Relaxed structures from a DFT study of interstitial H in amorphous In-Ga oxide (In:Ga = 1:2)

They can include metastable forms and reference structures, such as a clean host or a free molecule. Learned potentials proposed many of the starting structures, and made any amorphous part.

A periodic cell (Ga48HIn24O108, charge +1), relaxed in HSE06:
181
Lattice="13.0232 0 0 0 13.0232 0 0 0 13.0232" pbc="T T T"
In 12.752 0.403 0.035
O 2.281 10.453 0.07
O 0.505 7.2 0.188
Ga 9.301 8.121 0.521
O 9.613 9.985 0.525
Ga 11.333 10.601 0.451
O 9.322 3.382 0.552
O 8.491 6.354 0.625
O 2.938 1.085 0.691
O 0.503 2.23 0.683
Ga 2.713 12.236 0.722
O 12.019 4.405 0.761
Ga 7.5 3.46 0.97
O 9.021 12.468 1.048
In 2.221 8.427 1.051
In 3.545 4.774 1.176
Ga 0.477 5.671 1.25
O 11.099 1.324 1.316
O 6.771 1.78 1.304
O 6.875 9.531 1.494
In 5.121 10.667 1.488
O 0.963 12.637 1.598
In 5.891 7.578 1.664
Ga 8.186 10.878 1.7
Ga 11.979 2.924 2.012
O 5.199 5.621 2.038
O 6.593 12.179 1.963
Ga 1.709 1.636 2.114
O 2.188 6.187 2.087
O 4.209 8.769 2.062
O 11.684 10.931 2.192
O 3.53 11.681 2.275
O 9.41 8.323 2.455
O 2.744 3.408 2.635
O 7.684 4.101 2.725
In 10.108 12.984 2.728
O 1.736 9.299 2.839
Ga 6.789 0.782 2.927
O 12.883 5.313 3.025
In 0.617 11.107 3.037
O 9.962 5.694 3.136
O 0.243 2.279 3.165
O 6.912 6.956 3.378
O 2.724 0.963 3.535
O 10.757 2.987 3.505
Ga 6.223 5.04 3.469
Ga 8.739 7.036 3.524
O 8.972 11.049 3.466
In 10.65 9.591 3.552
O 8.46 0.921 3.724
Ga 9.282 4.033 3.707
Ga 3.922 2.325 3.784
In 1.743 4.998 3.865
Ga 3.397 9.124 3.866
O 5.302 0.905 4.017
Ga 11.549 6.155 3.953
O 11.897 7.927 4.005
Ga 3.481 12.337 4.037
O 5.181 3.626 4.066
O 11.338 0.032 4.402
O 4.41 10.635 4.398
O 12.395 10.34 4.637
O 1.79 11.688 4.63
In 12.214 2.006 4.92
O 4.309 7.885 4.961
O 3.092 5.247 5.344
Ga 0.133 8.596 5.256
H 1.874 10.214 5.27
O 8.792 4.375 5.425
O 6.258 5.398 5.418
O 8.649 7.239 5.355
O 1.933 9.223 5.386
O 0.567 3.983 5.542
O 0.933 6.801 5.538
In 6.4 7.53 5.511
In 8.202 10.991 5.607
In 9.03 1.224 5.722
O 3.54 2.54 5.693
O 10.077 9.912 5.654
Ga 11.361 11.634 5.676
Ga 4.626 4.38 5.755
O 11.218 5.721 5.772
O 6.674 9.605 5.91
O 0.779 1.415 6.144
Ga 5.077 10.98 6.075
O 3.791 12.578 6.075
In 5.359 1.256 6.215
O 7.317 2.15 6.224
O 6.462 12.276 6.225
In 2.931 7.141 6.342
Ga 1.841 2.867 6.385
Ga 12.93 5.493 6.415
O 10.752 2.1 6.451
Ga 9.415 5.965 6.517
O 9.637 12.366 6.453
In 1.689 12.658 6.475
Ga 7.29 3.984 6.589
O 12.784 11.771 6.829
O 12.366 8.505 7.001
Ga 10.565 8.912 7.137
O 5.46 3.635 7.231
O 4.159 6.006 7.621
O 6.534 7.568 7.664
O 8.433 4.919 7.825
O 9.737 7.432 7.844
O 4.873 10.084 7.757
O 7.843 10.936 7.921
O 2.292 8.357 8.01
Ga 6.693 9.407 7.995
O 2.112 3.346 8.101
O 5.497 0.809 8.207
Ga 11.035 1.861 8.241
O 0.18 5.72 8.185
O 10.555 10.345 8.308
Ga 6.666 12.38 8.317
In 0.393 7.771 8.617
Ga 9.484 11.922 8.593
Ga 12.652 12.099 8.603
O 1.277 12.964 8.655
O 11.117 0.078 8.779
In 3.911 4.205 8.815
Ga 5.427 6.652 8.808
O 8.215 0.282 8.927
O 12.323 3.039 8.879
Ga 3.576 9.316 8.876
Ga 0.835 4.218 9.233
O 9.78 2.611 9.425
Ga 8.584 4.546 9.663
O 7.371 9.138 9.72
O 12.835 10.638 9.732
In 8.988 7.804 9.838
O 4.568 8.006 9.774
O 5.689 11.949 9.918
Ga 5.109 0.898 9.974
O 2.329 5.115 9.953
O 5.333 5.287 10.03
O 7.346 3.275 10.077
Ga 11.094 10.137 10.111
Ga 8.178 1.621 10.227
O 4.515 2.72 10.227
O 3.02 10.427 10.242
Ga 1.723 0.607 10.279
Ga 11.286 3.532 10.375
O 7.876 6.164 10.362
O 10.935 8.347 10.41
O 9.701 11.264 10.486
O 0.575 7.799 10.641
O 3.504 0.315 10.762
O 12.866 4.59 10.902
O 10.044 4.795 10.894
O 1.494 2.321 11.004
Ga 4.452 11.307 11.114
Ga 5.81 3.83 11.157
O 6.438 1.225 11.262
In 1.167 10.507 11.349
In 1.728 6.223 11.511
Ga 7.207 9.796 11.455
Ga 4.653 8.042 11.604
O 0.967 12.596 11.604
O 9.048 0.949 11.779
O 11.644 2.337 11.805
O 5.358 9.732 11.835
Ga 12.181 7.91 11.917
In 3.328 2.188 12.023
O 8.239 8.322 11.967
Ga 9.359 12.123 12.13
Ga 0.36 3.372 12.241
Ga 7.379 6.291 12.154
O 7.591 11.422 12.221
O 3.096 7.54 12.387
O 12.45 9.695 12.357
O 6.973 4.431 12.519
O 11.234 12.157 12.509
O 4.433 3.756 12.645
O 5.811 7.088 12.644
Ga 10.149 1.932 12.843
O 4.626 12.03 12.851
In 6.548 0.107 12.978
O 1.615 4.662 13.009
In 10.203 5.223 13.008
O 10.857 7.207 12.967

A periodic cell (Ga48HIn24O108, charge +1), relaxed in r2SCAN:
181
Lattice="13.0232 0 0 0 13.0232 0 0 0 13.0232" pbc="T T T"
In 12.762 0.395 0.004
O 1.641 4.625 0.001
In 10.169 5.25 0.042
O 2.363 10.434 0.043
O 0.465 7.138 0.184
Ga 9.234 8.176 0.496
O 9.638 10.005 0.499
Ga 11.357 10.621 0.457
O 9.329 3.387 0.593
O 2.975 1.109 0.724
O 0.523 2.216 0.678
O 12.021 4.385 0.745
O 8.438 6.411 0.66
Ga 2.721 12.247 0.698
Ga 7.491 3.47 0.971
In 2.199 8.421 1.041
O 9.072 12.5 1.032
In 3.544 4.78 1.208
O 11.129 1.314 1.307
O 6.767 1.778 1.262
Ga 0.478 5.63 1.274
In 5.121 10.595 1.34
O 6.907 9.49 1.558
Ga 8.17 10.908 1.632
O 0.981 12.633 1.577
In 5.927 7.55 1.679
O 6.596 12.158 1.907
Ga 11.985 2.918 2.027
O 4.197 8.717 2.031
Ga 1.709 1.625 2.129
O 5.203 5.597 2.077
O 2.171 6.189 2.118
O 11.671 11.015 2.199
O 3.562 11.645 2.225
O 9.425 8.312 2.442
O 2.744 3.398 2.668
O 7.68 4.07 2.737
In 10.151 12.964 2.734
O 1.711 9.273 2.839
Ga 6.794 0.739 2.893
O 12.876 5.235 3.038
In 0.635 11.115 3.029
O 9.969 5.652 3.108
O 0.246 2.252 3.172
O 6.935 6.906 3.406
O 8.997 11.06 3.414
O 10.759 2.955 3.515
Ga 6.229 5.004 3.498
Ga 8.764 7.019 3.512
In 10.661 9.587 3.523
O 2.694 0.921 3.559
O 8.462 0.934 3.703
Ga 9.278 3.996 3.713
Ga 3.92 2.276 3.785
Ga 3.418 9.069 3.822
O 5.273 0.869 3.935
In 1.755 5.016 3.92
Ga 11.55 6.119 3.947
O 11.908 7.895 3.972
Ga 3.534 12.293 3.984
O 5.186 3.58 4.075
O 11.376 0.025 4.425
O 4.415 10.568 4.352
O 12.417 10.316 4.62
O 1.839 11.633 4.623
In 12.231 2.015 4.949
O 4.322 7.805 4.908
Ga 0.153 8.57 5.213
H 1.929 10.162 5.27
O 8.796 4.312 5.444
O 8.694 7.202 5.354
O 1.965 9.161 5.377
O 3.079 5.16 5.472
O 6.262 5.333 5.453
O 0.95 6.754 5.492
In 6.412 7.475 5.51
In 8.207 11.015 5.495
O 0.553 3.946 5.568
O 10.083 9.913 5.629
In 9.014 1.234 5.713
O 3.583 2.463 5.726
Ga 11.394 11.614 5.674
Ga 4.635 4.267 5.773
O 11.224 5.687 5.769
O 6.505 12.231 5.823
O 6.728 9.547 5.886
Ga 5.158 10.925 5.991
O 3.843 12.53 6.045
In 5.42 1.064 6.189
O 0.798 1.396 6.175
O 7.277 2.119 6.291
Ga 1.874 2.852 6.397
Ga 12.934 5.48 6.427
In 2.947 7.156 6.351
In 1.734 12.634 6.449
O 10.737 2.123 6.461
Ga 9.432 5.932 6.53
O 9.67 12.371 6.46
Ga 7.275 3.971 6.625
O 12.82 11.734 6.834
O 12.378 8.487 6.962
Ga 10.565 8.885 7.101
O 5.448 3.651 7.331
O 4.194 6.131 7.683
O 6.61 7.539 7.654
O 4.908 10.075 7.697
O 8.437 4.901 7.842
O 9.784 7.399 7.855
Ga 6.737 9.399 7.92
O 7.801 11.003 7.852
O 2.306 8.392 8.029
O 2.124 3.349 8.117
O 5.459 0.486 8.25
Ga 11.032 1.878 8.245
O 0.188 5.742 8.195
O 10.536 10.332 8.271
Ga 9.511 11.955 8.473
In 0.394 7.813 8.624
Ga 12.684 12.118 8.599
Ga 6.721 12.241 8.718
O 1.316 12.959 8.653
O 11.139 0.093 8.771
In 3.891 4.334 8.796
O 12.307 3.07 8.887
Ga 5.498 6.73 8.861
Ga 3.624 9.351 8.859
O 8.243 0.288 8.952
Ga 0.828 4.219 9.229
O 9.765 2.624 9.438
O 7.42 9.126 9.64
Ga 8.563 4.556 9.688
O 4.655 8.111 9.818
O 12.802 10.677 9.768
Ga 5.056 1.16 9.871
In 9.011 7.813 9.854
O 2.303 5.141 9.957
O 7.303 3.287 10.108
O 5.294 5.384 10.095
Ga 11.041 10.191 10.081
O 5.949 11.355 10.127
Ga 8.195 1.642 10.23
O 4.478 2.846 10.245
O 3.022 10.475 10.204
Ga 1.776 0.578 10.28
O 7.842 6.183 10.342
Ga 11.269 3.557 10.393
O 10.943 8.406 10.448
O 9.631 11.299 10.439
O 3.601 0.307 10.665
O 0.579 7.881 10.662
O 12.868 4.603 10.918
O 10.022 4.814 10.92
O 1.496 2.299 10.994
O 6.452 1.045 11.068
Ga 4.406 11.333 11.145
Ga 5.795 3.964 11.204
Ga 7.067 9.932 11.288
In 1.181 10.447 11.35
In 1.667 6.219 11.523
Ga 4.627 8.046 11.658
O 1.097 12.572 11.656
O 9.006 0.967 11.811
O 11.636 2.326 11.796
Ga 12.163 7.935 11.949
O 8.13 8.368 11.947
In 3.299 2.234 12.066
Ga 7.375 6.391 12.144
O 5.286 9.727 12.058
Ga 9.363 12.119 12.124
Ga 0.338 3.369 12.257
O 7.609 11.384 12.333
O 3.049 7.526 12.377
O 11.266 12.128 12.419
O 7.023 4.478 12.525
O 12.554 9.664 12.505
O 4.482 3.76 12.68
O 5.737 7.008 12.667
O 4.61 12.123 12.822
In 6.554 0.129 12.933
Ga 10.142 1.932 12.866
O 10.797 7.235 12.95

A periodic cell (Ga48HIn24O108, charge +1), relaxed in HSE06:
181
Lattice="13.0232 0 0 0 13.0232 0 0 0 13.0232" pbc="T T T"
In 12.767 0.394 0.029
O 1.633 4.636 0
In 10.196 5.242 0.006
O 2.355 10.467 0.026
O 0.49 7.159 0.197
Ga 9.262 8.158 0.488
O 9.649 9.989 0.501
Ga 11.365 10.603 0.454
O 9.334 3.394 0.566
O 8.483 6.392 0.635
O 2.953 1.101 0.709
O 0.518 2.215 0.684
Ga 2.728 12.248 0.725
O 12.025 4.393 0.763
Ga 7.507 3.473 0.967
In 2.202 8.455 1.011
O 9.09 12.476 1.045
O 6.794 1.773 1.249
In 3.547 4.762 1.218
O 11.12 1.317 1.318
Ga 0.488 5.645 1.279
In 5.14 10.615 1.361
O 6.899 9.501 1.568
Ga 8.185 10.894 1.639
O 0.98 12.615 1.586
In 5.906 7.562 1.681
O 6.614 12.168 1.901
Ga 11.98 2.919 2.028
O 4.197 8.735 2.021
Ga 1.715 1.635 2.134
O 5.2 5.607 2.066
O 2.183 6.154 2.125
O 11.69 10.953 2.197
O 3.587 11.653 2.234
O 9.431 8.308 2.444
O 2.746 3.381 2.664
O 7.683 4.073 2.734
In 10.135 12.967 2.743
O 1.727 9.289 2.807
Ga 6.805 0.748 2.884
O 12.884 5.271 3.047
In 0.62 11.097 3.037
O 9.96 5.661 3.142
O 0.242 2.254 3.171
O 6.927 6.92 3.393
O 9 11.052 3.424
O 2.716 0.918 3.545
O 10.762 2.971 3.518
Ga 6.227 5.013 3.485
Ga 8.754 7.026 3.515
In 10.658 9.58 3.532
O 8.467 0.933 3.712
Ga 9.277 4.005 3.724
Ga 3.932 2.273 3.793
Ga 3.408 9.069 3.812
O 5.305 0.902 3.942
In 1.755 4.995 3.91
Ga 11.546 6.122 3.962
O 11.89 7.897 4.008
Ga 3.506 12.28 3.997
O 5.168 3.605 4.06
O 11.375 0.015 4.409
O 4.389 10.565 4.366
O 12.403 10.313 4.632
O 1.816 11.639 4.621
In 12.227 1.996 4.937
O 4.314 7.82 4.915
Ga 0.13 8.567 5.246
H 1.907 10.15 5.263
O 3.081 5.173 5.443
O 6.258 5.346 5.435
O 8.669 7.189 5.355
O 1.939 9.156 5.353
O 8.787 4.303 5.452
O 0.94 6.762 5.532
In 6.406 7.477 5.508
In 8.204 11.005 5.503
O 0.567 3.947 5.56
O 10.076 9.911 5.637
In 8.996 1.233 5.721
O 3.589 2.471 5.726
Ga 11.383 11.615 5.672
Ga 4.631 4.278 5.759
O 11.22 5.683 5.781
O 6.497 12.212 5.811
O 6.724 9.543 5.89
Ga 5.157 10.911 5.989
O 3.827 12.536 6.034
In 5.427 1.036 6.18
O 0.806 1.401 6.153
O 7.266 2.114 6.3
In 2.94 7.152 6.336
O 10.736 2.096 6.446
Ga 1.879 2.853 6.395
Ga 12.933 5.464 6.424
O 9.652 12.371 6.447
In 1.721 12.641 6.441
Ga 9.422 5.932 6.533
Ga 7.267 3.973 6.626
O 12.813 11.754 6.825
O 12.371 8.493 6.994
Ga 10.561 8.892 7.115
O 5.447 3.691 7.321
O 4.145 6.127 7.691
O 6.567 7.55 7.652
O 4.9 10.082 7.7
O 8.436 4.895 7.846
O 9.762 7.412 7.854
Ga 6.724 9.402 7.931
O 7.788 11.005 7.856
O 2.307 8.4 8.016
O 2.126 3.354 8.113
O 5.466 0.487 8.25
Ga 11.03 1.878 8.233
O 0.185 5.718 8.19
O 10.532 10.344 8.272
Ga 9.511 11.96 8.477
In 0.42 7.771 8.608
Ga 12.683 12.123 8.591
O 1.313 12.966 8.645
O 11.139 0.093 8.747
Ga 6.721 12.242 8.733
In 3.887 4.329 8.802
Ga 5.452 6.735 8.845
O 12.311 3.052 8.883
Ga 3.613 9.36 8.861
O 8.243 0.282 8.963
Ga 0.83 4.214 9.234
O 9.772 2.608 9.435
O 7.426 9.131 9.645
Ga 8.57 4.554 9.693
O 4.638 8.114 9.818
O 12.803 10.69 9.763
Ga 5.059 1.154 9.874
In 9.006 7.816 9.857
O 2.303 5.136 9.964
O 7.324 3.285 10.137
O 5.307 5.383 10.077
Ga 11.047 10.194 10.074
O 5.943 11.358 10.133
Ga 8.205 1.636 10.239
O 4.498 2.848 10.239
O 3.02 10.48 10.213
Ga 1.772 0.601 10.266
Ga 11.281 3.532 10.391
O 7.879 6.179 10.366
O 9.66 11.319 10.444
O 10.918 8.424 10.456
O 0.547 7.801 10.637
O 3.592 0.333 10.672
O 12.87 4.577 10.915
O 10.04 4.791 10.909
O 1.513 2.311 11
O 6.456 1.033 11.068
Ga 5.795 3.97 11.202
Ga 4.417 11.308 11.163
Ga 7.081 9.923 11.303
In 1.172 10.516 11.345
In 1.679 6.213 11.53
O 1.052 12.61 11.625
Ga 4.635 8.045 11.656
O 9.015 0.962 11.821
O 11.64 2.324 11.807
Ga 12.175 7.935 11.93
O 8.135 8.367 11.956
In 3.309 2.217 12.059
O 5.296 9.722 12.052
Ga 9.379 12.118 12.13
Ga 7.384 6.387 12.154
Ga 0.35 3.367 12.26
O 7.624 11.387 12.326
O 3.049 7.543 12.365
O 6.997 4.485 12.54
O 12.56 9.671 12.466
O 11.274 12.13 12.456
O 4.457 3.755 12.674
O 5.755 7.027 12.672
O 4.627 12.116 12.827
In 6.566 0.119 12.927
Ga 10.15 1.931 12.869
O 10.825 7.224 12.936

A periodic cell (Ga48HIn24O108, charge +1), relaxed in r2SCAN:
181
Lattice="13.0232 0 0 0 13.0232 0 0 0 13.0232" pbc="T T T"
In 10.181 5.236 0.011
O 0.456 7.144 0.113
O 2.331 10.39 0.052
Ga 9.274 8.147 0.541
Ga 11.302 10.62 0.497
O 9.315 3.383 0.579
O 9.56 10.012 0.566
O 2.969 1.077 0.693
O 0.529 2.248 0.678
O 12.022 4.398 0.73
O 8.455 6.382 0.655
Ga 2.654 12.219 0.693
Ga 7.471 3.467 0.939
In 2.19 8.402 1.083
O 8.969 12.527 1.076
In 3.533 4.832 1.164
Ga 0.452 5.653 1.239
O 11.133 1.32 1.304
O 6.727 1.808 1.318
O 6.806 9.532 1.549
In 5.069 10.688 1.502
O 0.938 12.685 1.575
In 5.863 7.597 1.702
Ga 8.135 10.92 1.731
Ga 12.04 2.914 2.005
O 6.553 12.194 1.994
Ga 1.762 1.658 2.096
O 5.161 5.664 2.092
O 2.125 6.263 2.081
O 4.067 8.77 2.204
O 0.767 9.368 2.246
O 11.484 11.08 2.239
O 3.413 11.596 2.276
O 9.424 8.294 2.479
O 2.79 3.441 2.631
O 7.686 4.151 2.661
H 0.175 8.717 2.661
In 10.15 12.978 2.743
Ga 6.812 0.805 2.943
O 12.862 5.247 3.022
O 9.995 5.601 3.145
In 0.398 11.374 3.14
O 0.337 2.328 3.166
O 6.94 6.944 3.396
O 2.787 0.978 3.511
O 10.82 2.914 3.471
Ga 6.246 5.051 3.481
Ga 8.766 6.94 3.471
O 8.923 11.057 3.486
Ga 9.291 3.901 3.608
In 10.599 9.588 3.616
O 8.499 0.997 3.689
Ga 3.971 2.35 3.785
In 1.716 4.974 3.892
O 11.95 7.893 3.932
Ga 11.565 6.112 3.995
Ga 3.456 12.322 4.021
O 5.345 0.929 4.055
O 5.249 3.628 4.104
Ga 3.688 9.102 4.063
O 11.646 12.971 4.257
O 4.57 10.707 4.388
O 1.792 11.685 4.584
O 12.383 10.289 4.664
In 12.306 1.969 4.912
O 2.076 8.792 4.893
O 4.59 7.903 5.122
O 3.204 5.346 5.205
Ga 0.228 8.571 5.199
O 8.8 3.784 5.337
O 8.741 7.096 5.332
O 6.401 5.349 5.46
O 0.593 3.916 5.587
O 0.852 6.671 5.551
In 6.583 7.502 5.597
In 8.224 11.119 5.63
In 9.042 1.517 5.68
O 3.561 2.581 5.695
O 10.07 9.944 5.709
Ga 11.348 11.693 5.663
Ga 4.662 4.435 5.778
O 11.191 5.652 5.816
O 6.812 9.609 5.989
O 0.844 1.321 6.148
Ga 5.089 11.046 6.126
O 3.785 12.557 6.087
In 2.925 7.184 6.237
O 9.685 12.524 6.223
In 5.333 1.271 6.258
O 6.467 12.307 6.292
Ga 1.868 2.778 6.425
O 7.283 2.051 6.529
O 10.896 2.068 6.47
Ga 12.911 5.4 6.483
In 1.68 12.514 6.483
Ga 7.318 3.93 6.577
Ga 9.537 6.1 6.673
O 12.748 11.734 6.851
O 12.44 8.535 6.962
Ga 10.671 9.029 7.191
O 5.45 3.671 7.267
O 4.153 6.044 7.583
O 6.644 7.556 7.745
O 8.535 4.922 7.754
O 4.926 10.109 7.773
O 9.799 7.541 7.879
O 2.292 8.47 7.893
Ga 6.765 9.442 7.977
O 7.93 11.006 7.964
O 2.12 3.333 8.12
O 5.411 0.764 8.248
O 0.138 5.715 8.248
Ga 11.061 1.832 8.262
O 10.614 10.395 8.42
Ga 6.683 12.417 8.35
In 0.441 7.791 8.605
Ga 12.616 12.065 8.624
O 1.249 12.933 8.678
In 3.92 4.227 8.8
Ga 5.424 6.672 8.794
Ga 3.595 9.336 8.844
Ga 9.469 11.896 8.802
O 11.088 0.06 8.86
O 12.347 3.022 8.908
O 8.22 0.287 9.023
Ga 0.847 4.197 9.257
O 9.79 2.634 9.416
Ga 8.606 4.574 9.642
O 7.364 9.194 9.733
O 12.87 10.617 9.748
O 4.529 8.004 9.77
O 2.335 5.132 9.946
In 8.984 7.863 9.872
Ga 5.113 0.921 10.014
O 7.338 3.315 10.016
O 5.325 5.324 10.042
O 5.76 11.959 9.998
Ga 8.184 1.673 10.248
O 4.497 2.741 10.232
O 3.037 10.447 10.21
Ga 1.731 0.563 10.296
O 7.882 6.187 10.345
Ga 11.16 10.124 10.276
Ga 11.288 3.542 10.381
O 10.975 8.292 10.388
O 0.649 7.919 10.646
O 9.674 11.179 10.609
O 3.517 0.304 10.781
O 12.873 4.615 10.917
O 10.046 4.809 10.903
O 1.476 2.3 10.999
Ga 5.808 3.843 11.144
Ga 4.443 11.326 11.119
O 6.427 1.317 11.304
In 1.197 10.412 11.344
In 1.719 6.235 11.505
Ga 7.176 9.839 11.463
Ga 4.638 8.039 11.604
O 1.044 12.54 11.669
O 9.046 0.968 11.789
O 11.649 2.329 11.801
Ga 12.163 7.885 11.909
O 5.331 9.733 11.864
In 3.319 2.22 12.034
O 8.212 8.346 11.977
Ga 7.371 6.32 12.149
Ga 0.358 3.382 12.242
Ga 9.325 12.14 12.207
O 12.304 9.725 12.268
O 7.55 11.434 12.291
O 3.111 7.504 12.437
O 7.001 4.448 12.48
O 11.214 12.167 12.521
O 4.458 3.784 12.656
O 5.793 7.091 12.667
Ga 10.152 1.938 12.863
O 4.598 12.041 12.869
In 6.504 0.14 12.999
In 12.745 0.428 13.012
O 1.636 4.655 13.018
O 10.824 7.229 12.99

A periodic cell (Ga48HIn24O108, charge +1), relaxed in HSE06:
181
Lattice="13.0232 0 0 0 13.0232 0 0 0 13.0232" pbc="T T T"
In 12.745 0.423 0.008
O 2.317 10.414 0.046
O 0.478 7.153 0.122
O 9.319 3.392 0.545
Ga 9.299 8.124 0.536
Ga 11.3 10.606 0.495
O 8.496 6.36 0.629
O 9.566 9.989 0.566
O 2.948 1.066 0.68
O 0.523 2.243 0.678
O 12.027 4.403 0.747
Ga 2.655 12.215 0.717
Ga 7.487 3.468 0.93
In 2.19 8.413 1.059
O 8.984 12.495 1.086
In 3.539 4.811 1.172
Ga 0.464 5.656 1.238
O 11.124 1.32 1.307
O 6.755 1.801 1.296
In 5.08 10.711 1.537
O 6.788 9.542 1.565
O 0.933 12.669 1.581
In 5.842 7.608 1.709
Ga 8.144 10.901 1.738
Ga 12.04 2.907 1.999
O 6.564 12.204 1.989
Ga 1.768 1.662 2.099
O 5.162 5.672 2.077
O 2.146 6.236 2.075
O 4.057 8.775 2.206
O 11.487 11.047 2.241
O 0.807 9.356 2.274
O 3.418 11.59 2.289
O 9.435 8.286 2.483
O 2.788 3.428 2.631
O 7.692 4.146 2.657
H 0.202 8.713 2.674
In 10.147 12.964 2.743
Ga 6.831 0.817 2.928
O 12.882 5.285 3.03
In 0.383 11.357 3.138
O 0.332 2.315 3.16
O 9.988 5.614 3.183
O 6.939 6.95 3.384
O 2.82 0.968 3.489
O 10.832 2.937 3.466
Ga 6.252 5.059 3.463
Ga 8.761 6.952 3.486
O 8.92 11.037 3.492
Ga 9.298 3.911 3.612
In 10.598 9.583 3.626
O 8.515 0.994 3.677
Ga 3.986 2.344 3.79
In 1.729 4.968 3.878
Ga 11.569 6.123 4
O 11.951 7.903 3.954
Ga 3.419 12.302 4.037
O 5.39 0.976 4.061
O 5.218 3.667 4.082
Ga 3.679 9.085 4.067
O 11.634 12.972 4.244
O 4.54 10.696 4.408
O 1.751 11.708 4.586
O 12.372 10.294 4.672
In 12.302 1.961 4.901
O 2.077 8.798 4.918
O 4.585 7.883 5.116
O 3.179 5.333 5.227
Ga 0.227 8.577 5.221
O 8.788 3.754 5.328
O 8.719 7.093 5.346
O 6.403 5.351 5.444
O 0.604 3.925 5.57
O 0.852 6.693 5.59
In 6.572 7.499 5.606
In 8.219 11.101 5.639
In 9.028 1.514 5.667
O 3.574 2.57 5.692
O 10.068 9.939 5.715
Ga 11.337 11.702 5.655
Ga 4.664 4.442 5.763
O 11.19 5.664 5.822
O 6.814 9.6 5.999
O 0.852 1.343 6.128
Ga 5.069 11.05 6.137
O 3.762 12.554 6.077
In 2.923 7.18 6.239
O 9.664 12.522 6.178
In 5.342 1.261 6.251
O 6.452 12.292 6.298
Ga 1.878 2.795 6.413
O 10.889 2.044 6.452
O 7.279 2.05 6.525
Ga 12.913 5.394 6.471
In 1.66 12.537 6.481
Ga 7.316 3.931 6.571
Ga 9.539 6.117 6.686
O 12.734 11.761 6.845
O 12.447 8.552 6.988
Ga 10.676 9.038 7.201
O 5.452 3.697 7.256
O 4.133 6.046 7.591
O 6.621 7.562 7.747
O 8.54 4.92 7.75
O 4.918 10.104 7.775
O 9.802 7.552 7.89
O 2.3 8.455 7.907
Ga 6.76 9.444 7.982
O 7.921 11.016 7.966
O 2.125 3.342 8.11
O 5.406 0.768 8.239
Ga 11.049 1.836 8.247
O 0.134 5.692 8.236
Ga 6.677 12.424 8.348
O 10.608 10.408 8.419
In 0.462 7.747 8.587
Ga 12.605 12.075 8.619
O 1.24 12.939 8.672
O 11.075 0.063 8.835
In 3.918 4.228 8.8
Ga 5.402 6.675 8.789
Ga 9.459 11.901 8.818
O 12.347 3.005 8.902
Ga 3.589 9.336 8.856
O 8.21 0.287 9.031
Ga 0.847 4.193 9.254
O 9.79 2.628 9.413
Ga 8.614 4.568 9.642
O 7.391 9.203 9.731
O 4.532 8.009 9.775
O 12.857 10.643 9.762
O 2.33 5.134 9.944
In 8.983 7.858 9.883
Ga 5.107 0.918 10.007
O 7.353 3.315 10.048
O 5.328 5.321 10.028
O 5.731 11.968 9.982
O 4.507 2.744 10.231
O 3.032 10.446 10.223
Ga 1.725 0.581 10.285
Ga 8.18 1.667 10.259
Ga 11.153 10.132 10.261
Ga 11.297 3.522 10.375
O 7.907 6.181 10.361
O 10.944 8.321 10.417
O 0.61 7.851 10.623
O 9.689 11.201 10.613
O 3.507 0.318 10.781
O 12.875 4.59 10.91
O 10.063 4.796 10.886
O 1.492 2.309 10.999
Ga 5.803 3.852 11.142
Ga 4.449 11.318 11.126
O 6.426 1.292 11.297
In 1.186 10.475 11.347
In 1.725 6.23 11.507
Ga 7.19 9.831 11.469
Ga 4.646 8.043 11.607
O 1.007 12.574 11.645
O 9.05 0.965 11.797
O 11.651 2.328 11.806
O 5.345 9.733 11.839
Ga 12.177 7.894 11.905
In 3.324 2.205 12.028
O 8.212 8.339 11.987
Ga 0.369 3.376 12.24
Ga 7.374 6.318 12.159
Ga 9.331 12.143 12.215
O 12.337 9.723 12.287
O 7.559 11.435 12.283
O 3.105 7.524 12.418
O 6.971 4.457 12.494
O 11.218 12.163 12.545
O 4.435 3.773 12.655
O 5.805 7.112 12.678
Ga 10.159 1.939 12.86
O 4.609 12.028 12.878
In 6.505 0.128 12.99
O 1.633 4.659 13.011
In 10.207 5.228 12.998
O 10.849 7.216 12.978
